Relaxed structures: Ibam SiS2(100) on P63/mmc SrIn2P2(0001)

2 cells of SiS2(100) on 7 of SrIn2P2(0001), with [011] along [5-4-10]; the film is strained by −0.9% and −1.6% in the plane and +0.9% along its normal. The learned potential PET-MAD placed the film on the substrate, for up to three pairs of terminations. DFT then relaxed up to 6 Å on each side of the interface, with the rest of the substrate held and the rest of the film rigid, and the same atoms of each slab alone.

The interface (42 In, 42 P, 56 S, 28 Si and 21 Sr atoms), relaxed in r2SCAN+rVV10:
189
Lattice="-2.0538 10.6718 0 -8.2152 -7.1145 0 0 0 60.48" pbc="T T F"
In -8.216 -2.37 7.471
In -4.108 -2.37 7.471
In -6.162 1.188 7.471
In -2.054 1.188 7.471
In -8.216 4.745 7.471
In -4.108 4.745 7.471
In -2.054 8.302 7.471
P -8.215 -4.74 8.683
P -6.161 -1.183 8.683
P -2.054 -1.183 8.683
P -8.215 2.375 8.683
P -4.108 2.375 8.683
P -6.161 5.932 8.683
P -2.054 5.932 8.683
Sr -6.161 -3.556 10.611
Sr -8.215 0.002 10.611
Sr -4.107 0.002 10.611
Sr 0 0.002 10.611
Sr -6.161 3.559 10.611
Sr -2.054 3.559 10.611
Sr -4.107 7.116 10.611
P -8.215 -2.372 12.594
P -4.108 -2.372 12.594
P -6.161 1.186 12.594
P -2.054 1.186 12.594
P -8.215 4.743 12.594
P -4.108 4.743 12.594
P -2.054 8.3 12.594
In -8.215 -4.743 13.728
In -6.161 -1.186 13.728
In -2.054 -1.186 13.728
In -8.215 2.372 13.728
In -4.108 2.372 13.728
In -6.161 5.929 13.728
In -2.054 5.929 13.728
In -8.215 -4.743 16.507
In -6.161 -1.186 16.507
In -2.054 -1.186 16.507
In -8.215 2.372 16.507
In -4.108 2.372 16.507
In -6.161 5.929 16.507
In -2.054 5.929 16.507
P -8.215 -2.372 17.641
P -4.108 -2.372 17.641
P -6.161 1.186 17.641
P -2.054 1.186 17.641
P -8.215 4.743 17.641
P -4.108 4.743 17.641
P -2.054 8.3 17.641
Sr -6.161 -3.557 19.587
Sr -8.215 0 19.587
Sr -4.108 0 19.587
Sr 0 0 19.587
Sr -6.161 3.557 19.587
Sr -2.054 3.557 19.587
Sr -4.108 7.115 19.587
P -8.215 -4.743 21.534
P -6.161 -1.186 21.534
P -2.054 -1.186 21.534
P -8.215 2.372 21.534
P -4.108 2.372 21.534
P -6.161 5.929 21.534
P -2.054 5.929 21.534
In -8.215 -2.372 22.668
In -4.108 -2.372 22.668
In -6.161 1.186 22.668
In -2.054 1.186 22.668
In -8.215 4.743 22.668
In -4.108 4.743 22.668
In -2.054 8.3 22.668
In -8.215 -2.372 25.447
In -4.108 -2.372 25.447
In -6.161 1.186 25.447
In -2.054 1.186 25.447
In -8.215 4.743 25.447
In -4.108 4.743 25.447
In -2.054 8.3 25.447
P -8.215 -4.743 26.581
P -6.161 -1.186 26.581
P -2.054 -1.186 26.581
P -8.215 2.372 26.581
P -4.108 2.372 26.581
P -6.161 5.929 26.581
P -2.054 5.929 26.581
Sr -8.209 -7.098 28.465
Sr -8.239 -0.043 28.55
Sr -4.154 -0.032 28.477
Sr -6.165 3.608 28.487
Sr -2.021 3.629 28.536
Sr -6.136 -3.518 28.565
Sr -4.115 7.064 28.555
P -4.124 -2.391 30.488
P -8.184 -2.303 30.524
P -6.207 1.11 30.454
P -2.057 1.239 30.511
P -8.201 4.804 30.477
P -4.12 4.789 30.464
P -2.059 8.231 30.618
In -2.095 -1.196 31.22
In -4.204 2.432 31.164
In -8.218 2.432 31.268
In -8.173 -4.635 31.47
In -6.104 -1.249 32.047
In -6.09 5.931 32.131
In -2.077 5.77 32.188
S -7.709 -6.456 33.848
S -2.865 -0.669 33.948
S -7.962 1.185 33.918
S -4.594 2.595 33.944
Si -1.15 0.052 35.041
Si -3.727 0.966 35.042
Si -6.304 1.879 35.054
Si -8.879 2.714 35.117
S -2.051 1.634 36.149
S -5.393 0.349 36.196
S -7.192 3.415 36.205
S -2.339 9.198 36.254
S -6.953 -4.045 36.568
S -3.657 -2.813 36.623
S -8.806 -1.053 36.588
S -3.891 4.86 36.591
Si -5.318 -3.439 37.786
Si -7.887 -2.559 37.769
Si -2.238 5.45 37.784
Si -4.803 6.346 37.805
S -1.325 3.921 38.95
S -6.245 -1.933 38.969
S -6.466 5.718 38.976
S -3.145 6.947 38.996
S -7.773 -6.363 39.394
S -2.867 -0.499 39.395
S -8.001 1.28 39.395
S -4.693 2.53 39.394
Si -1.212 0.127 40.572
Si -3.78 1.016 40.572
Si -6.347 1.905 40.572
Si -8.915 2.794 40.572
S -5.435 0.391 41.751
S -2.127 1.638 41.754
S -7.262 3.416 41.754
S -2.354 9.284 41.751
S -6.974 -4.056 42.209
S -3.666 -2.806 42.209
S -8.8 -1.027 42.209
S -3.894 4.837 42.209
Si -5.32 -3.43 43.387
Si -7.888 -2.542 43.387
Si -2.239 5.463 43.387
Si -4.807 6.351 43.387
S -6.235 -1.92 44.568
S -1.327 3.949 44.566
S -6.462 5.727 44.566
S -3.154 6.974 44.568
S -7.773 -6.363 45.023
S -2.867 -0.499 45.024
S -8.001 1.28 45.024
S -4.693 2.53 45.023
Si -1.212 0.127 46.202
Si -3.78 1.016 46.202
Si -6.347 1.905 46.202
Si -8.915 2.794 46.202
S -5.435 0.391 47.38
S -2.127 1.638 47.383
S -7.262 3.416 47.383
S -2.354 9.284 47.38
S -6.97 -4.066 47.834
S -3.66 -2.805 47.825
S -8.794 -1.026 47.825
S -3.889 4.828 47.834
Si -5.313 -3.433 49.004
Si -7.881 -2.543 49.004
Si -2.233 5.46 49.004
Si -4.8 6.35 49.004
S -6.227 -1.921 50.186
S -1.319 3.95 50.188
S -6.453 5.729 50.188
S -3.146 6.972 50.186
S -7.753 -6.369 50.731
S -2.858 -0.54 50.74
S -7.992 1.238 50.74
S -4.672 2.524 50.731
Si -1.196 0.108 51.895
Si -3.765 0.995 51.896
Si -6.33 1.886 51.895
Si -8.899 2.774 51.896
S -5.422 0.364 53.072
S -2.106 1.636 53.06
S -7.24 3.415 53.06
S -2.342 9.257 53.072

The strained slab of Ibam SiS2(100) alone (56 S and 28 Si atoms), relaxed in r2SCAN+rVV10:
84
Lattice="-2.0538 10.6718 0 -8.2152 -7.1145 0 0 0 33.6" pbc="T T F"
S -7.765 -6.332 7.12
S -2.863 -0.481 7.116
S -7.997 1.298 7.116
S -4.684 2.561 7.121
Si -1.207 0.148 8.287
Si -3.775 1.037 8.288
Si -6.342 1.927 8.288
Si -8.909 2.816 8.288
S -5.436 0.392 9.452
S -2.115 1.677 9.456
S -7.249 3.456 9.456
S -2.355 9.286 9.451
S -6.969 -4.023 10.002
S -3.664 -2.782 10.004
S -8.798 -1.003 10.005
S -3.889 4.87 10.003
Si -5.317 -3.402 11.188
Si -7.885 -2.514 11.188
Si -2.237 5.491 11.188
Si -4.803 6.379 11.188
S -6.23 -1.886 12.367
S -1.326 3.972 12.366
S -6.46 5.75 12.364
S -3.149 7.007 12.369
S -7.78 -6.327 12.808
S -2.873 -0.463 12.809
S -8.008 1.316 12.809
S -4.699 2.566 12.808
Si -1.219 0.163 13.987
Si -3.787 1.051 13.987
Si -6.353 1.941 13.987
Si -8.921 2.83 13.987
S -5.441 0.427 15.166
S -2.134 1.674 15.168
S -7.268 3.452 15.168
S -2.361 9.32 15.166
S -6.981 -4.02 15.624
S -3.672 -2.77 15.623
S -8.807 -0.991 15.623
S -3.9 4.873 15.624
Si -5.326 -3.395 16.801
Si -7.894 -2.506 16.802
Si -2.245 5.499 16.801
Si -4.814 6.387 16.802
S -6.241 -1.884 17.983
S -1.334 3.984 17.98
S -6.468 5.763 17.98
S -3.161 7.009 17.983
S -7.78 -6.327 18.437
S -2.873 -0.463 18.438
S -8.008 1.316 18.438
S -4.699 2.566 18.437
Si -1.219 0.163 19.616
Si -3.787 1.051 19.616
Si -6.353 1.941 19.616
Si -8.921 2.83 19.616
S -5.441 0.427 20.795
S -2.134 1.674 20.797
S -7.268 3.452 20.797
S -2.361 9.32 20.795
S -6.976 -4.03 21.249
S -3.666 -2.769 21.239
S -8.801 -0.991 21.239
S -3.896 4.863 21.249
Si -5.32 -3.397 22.419
Si -7.887 -2.507 22.418
Si -2.239 5.496 22.419
Si -4.807 6.386 22.418
S -6.233 -1.885 23.6
S -1.325 3.986 23.602
S -6.46 5.765 23.602
S -3.152 7.008 23.6
S -7.759 -6.333 24.145
S -4.678 2.56 24.145
S -2.864 -0.504 24.155
S -7.999 1.274 24.155
Si -1.202 0.144 25.309
Si -3.771 1.031 25.31
Si -6.337 1.922 25.309
Si -8.905 2.81 25.31
S -5.429 0.4 26.486
S -2.112 1.672 26.474
S -7.246 3.45 26.474
S -2.348 9.293 26.486
